Relaxed structures: Fm-3m K2O(111) on Fd-3m Si(100)

5 cells of K2O(111) on 6 of Si(100), with [1-21] along [011]; the film is strained by +2.9% and −0.9% in the plane and −0.8% along its normal. The learned potential PET-MAD placed the film on the substrate, for up to three pairs of terminations. DFT then relaxed up to 6 Å on each side of the interface, with the rest of the substrate held and the rest of the film rigid, and the same atoms of each slab alone.

The interface (12 H, 50 K, 25 O and 102 Si atoms), relaxed in r2SCAN+rVV10:
189
Lattice="-7.6806 0 0 -3.8403 -11.5209 0 0 0 56" pbc="T T F"
H -9.598 -9.861 7.199
H -5.758 -9.861 7.199
H -9.598 -6.021 7.199
H -5.758 -6.021 7.199
H -5.758 -2.181 7.199
H -1.918 -2.181 7.199
H -9.606 -7.83 8.349
H -5.766 -7.83 8.349
H -5.766 -3.99 8.349
H -1.926 -3.99 8.349
H -5.766 -0.15 8.349
H -1.926 -0.15 8.349
Si -9.601 -9.298 8.572
Si -5.761 -9.298 8.572
Si -5.761 -5.457 8.572
Si -1.921 -5.457 8.572
Si -5.761 -1.617 8.572
Si -1.921 -1.617 8.572
Si -7.682 -9.625 9.864
Si -3.842 -9.625 9.864
Si -7.682 -5.785 9.864
Si -3.842 -5.785 9.864
Si -7.682 -1.945 9.864
Si -3.842 -1.945 9.864
Si -7.68 -7.703 11.22
Si -3.84 -7.703 11.22
Si -7.68 -3.863 11.22
Si -3.84 -3.863 11.22
Si -7.68 -0.022 11.22
Si -3.84 -0.022 11.22
Si -9.601 -11.519 12.576
Si -5.761 -11.519 12.576
Si -9.601 -7.679 12.576
Si -5.761 -7.679 12.576
Si -5.761 -3.838 12.576
Si -1.921 -3.838 12.576
Si -9.601 -9.601 13.931
Si -5.76 -9.601 13.931
Si -5.76 -5.76 13.931
Si -1.92 -5.76 13.931
Si -5.76 -1.92 13.931
Si -1.92 -1.92 13.931
Si -7.681 -9.601 15.288
Si -3.84 -9.601 15.288
Si -7.681 -5.76 15.288
Si -3.84 -5.76 15.288
Si -7.681 -1.92 15.288
Si -3.84 -1.92 15.288
Si -7.681 -7.681 16.646
Si -3.84 -7.681 16.646
Si -7.681 -3.84 16.646
Si -3.84 -3.84 16.646
Si -3.84 0 16.646
Si 0 0 16.646
Si -9.601 -7.681 18.004
Si -5.76 -7.681 18.004
Si -5.76 -3.84 18.004
Si -1.92 -3.84 18.004
Si -5.76 0 18.004
Si -1.92 0 18.004
Si -9.601 -9.601 19.362
Si -5.76 -9.601 19.362
Si -5.76 -5.76 19.362
Si -1.92 -5.76 19.362
Si -5.76 -1.92 19.362
Si -1.92 -1.92 19.362
Si -7.681 -9.601 20.719
Si -3.84 -9.601 20.719
Si -7.681 -5.76 20.719
Si -3.84 -5.76 20.719
Si -7.681 -1.92 20.719
Si -3.84 -1.92 20.719
Si -7.681 -7.681 22.077
Si -3.84 -7.681 22.077
Si -7.681 -3.84 22.077
Si -3.84 -3.84 22.077
Si -3.84 0 22.077
Si 0 0 22.077
Si -9.601 -7.681 23.435
Si -5.76 -7.681 23.435
Si -5.76 -3.84 23.435
Si -1.92 -3.84 23.435
Si -5.76 0 23.435
Si -1.92 0 23.435
Si -9.601 -9.601 24.793
Si -5.76 -9.601 24.793
Si -5.76 -5.76 24.793
Si -1.92 -5.76 24.793
Si -5.76 -1.92 24.793
Si -1.92 -1.92 24.793
Si -3.834 -9.582 26.092
Si -7.683 -1.99 26.138
Si -7.69 -9.593 26.232
Si -7.683 -5.845 26.165
Si -3.84 -5.702 26.154
Si -3.843 -1.839 26.158
Si -3.842 -7.666 27.432
Si -0.016 -0.01 27.368
Si -7.697 -3.942 27.495
Si -3.871 -3.733 27.496
Si -7.706 -11.503 27.642
Si -7.719 -7.695 27.666
Si -1.945 -3.846 28.845
Si -9.777 -11.502 28.896
Si -5.635 -11.502 28.854
Si -5.665 -7.672 28.883
Si -5.787 -3.829 28.875
Si -9.752 -7.704 28.984
Si -1.316 -1.941 30.119
Si -5.205 -9.579 30.207
Si -5.161 -5.74 30.153
Si -2.708 -5.731 30.187
Si -6.55 -1.898 30.185
Si -10.417 -9.64 30.282
K -7.732 -11.402 31.322
K -3.873 -3.18 31.535
K -7.701 -4.472 31.558
O -9.88 -9.748 31.845
O -2.255 -5.642 31.775
O -6.08 -1.862 31.782
K -7.9 -7.717 31.86
K -0.502 -0.092 32.413
K -4.028 -7.577 32.487
O -2.899 -0.528 33.749
O -6.273 -7.19 33.819
K -5.357 -0.306 33.904
K -5.518 -4.998 34.141
K -1.851 -2.658 34.131
K -6.086 -9.605 34.339
K -10.611 -9.443 36.087
K -2.842 -5.203 36.103
K -6.873 -7.208 36.209
K -6.748 -2.609 36.214
K -2.94 -0.437 36.281
O -1.615 -2.813 36.908
O -5.572 -0.33 36.933
O -5.431 -4.824 36.953
O -5.448 -9.626 37.068
O -9.399 -7.298 37.173
K -8.049 -9.583 37.93
K -4.209 -7.279 37.93
K -8.049 -4.975 37.93
K -4.209 -2.671 37.93
K -0.369 -0.366 37.93
K -5.481 -9.583 39.747
K -9.321 -7.279 39.747
K -5.481 -4.975 39.747
K -1.641 -2.671 39.747
K -5.481 -0.366 39.747
O -8.046 -9.584 40.653
O -4.205 -7.28 40.653
O -8.046 -4.976 40.653
O -4.205 -2.672 40.653
O -0.365 -0.367 40.653
K -10.61 -9.583 41.554
K -6.769 -7.279 41.554
K -2.929 -4.975 41.554
K -6.769 -2.671 41.554
K -2.929 -0.366 41.554
K -8.041 -9.583 43.372
K -4.201 -7.279 43.372
K -8.041 -4.975 43.372
K -4.201 -2.671 43.372
K -0.361 -0.366 43.372
O -10.594 -9.586 44.256
O -6.753 -7.282 44.256
O -2.913 -4.978 44.256
O -6.753 -2.673 44.256
O -2.913 -0.369 44.256
K -5.473 -9.584 45.151
K -9.313 -7.28 45.151
K -5.473 -4.976 45.151
K -1.633 -2.672 45.151
K -5.473 -0.367 45.151
K -10.544 -9.582 46.967
K -6.704 -7.278 46.967
K -2.864 -4.974 46.967
K -6.704 -2.67 46.967
K -2.864 -0.366 46.967
O -5.434 -9.585 47.859
O -9.275 -7.28 47.859
O -5.434 -4.976 47.859
O -1.594 -2.672 47.859
O -5.434 -0.368 47.859
K -7.97 -9.585 48.892
K -4.13 -7.281 48.892
K -7.97 -4.976 48.892
K -4.13 -2.672 48.892
K -0.289 -0.368 48.892

The strained slab of Fm-3m K2O(111) alone (50 K and 25 O atoms), relaxed in r2SCAN+rVV10:
75
Lattice="-7.6806 0 0 -3.8403 -11.5209 0 0 0 30.24" pbc="T T F"
K -8.03 -9.584 6.924
K -4.186 -7.288 6.925
K -8.025 -4.981 6.923
K -4.183 -2.675 6.924
K -0.345 -0.365 6.925
O -10.556 -9.586 7.902
O -6.715 -7.283 7.904
O -2.871 -4.978 7.904
O -6.711 -2.675 7.903
O -2.873 -0.37 7.903
K -5.444 -9.588 8.791
K -9.281 -7.279 8.792
K -5.438 -4.979 8.788
K -1.595 -2.675 8.787
K -5.438 -0.373 8.789
K -10.511 -9.586 10.606
K -6.67 -7.281 10.608
K -2.831 -4.975 10.609
K -6.67 -2.674 10.609
K -2.829 -0.371 10.608
O -5.388 -9.585 11.505
O -9.228 -7.28 11.505
O -5.388 -4.977 11.505
O -1.547 -2.673 11.505
O -5.387 -0.369 11.505
K -7.941 -9.584 12.405
K -4.101 -7.28 12.405
K -7.941 -4.976 12.405
K -4.101 -2.671 12.405
K -0.261 -0.367 12.405
K -5.373 -9.584 14.222
K -9.213 -7.28 14.222
K -5.373 -4.976 14.222
K -1.532 -2.671 14.222
K -5.373 -0.367 14.222
O -7.937 -9.585 15.128
O -4.097 -7.281 15.128
O -7.937 -4.976 15.128
O -4.097 -2.672 15.128
O -0.257 -0.368 15.128
K -10.501 -9.584 16.029
K -6.661 -7.28 16.029
K -2.821 -4.976 16.029
K -6.661 -2.671 16.029
K -2.821 -0.367 16.029
K -7.933 -9.584 17.847
K -4.093 -7.28 17.847
K -7.933 -4.976 17.847
K -4.093 -2.671 17.847
K -0.252 -0.367 17.847
O -10.486 -9.587 18.731
O -6.645 -7.282 18.731
O -2.805 -4.978 18.731
O -6.645 -2.674 18.731
O -2.805 -0.37 18.731
K -5.365 -9.585 19.626
K -9.205 -7.281 19.626
K -5.365 -4.977 19.626
K -1.524 -2.672 19.626
K -5.365 -0.368 19.626
K -10.436 -9.583 21.442
K -6.596 -7.279 21.442
K -2.756 -4.975 21.442
K -6.596 -2.671 21.442
K -2.756 -0.366 21.442
O -5.326 -9.585 22.334
O -9.166 -7.281 22.334
O -5.326 -4.977 22.334
O -1.486 -2.673 22.334
O -5.326 -0.369 22.334
K -7.862 -9.585 23.367
K -4.022 -7.281 23.367
K -7.862 -4.977 23.367
K -4.022 -2.673 23.367
K -0.181 -0.369 23.367
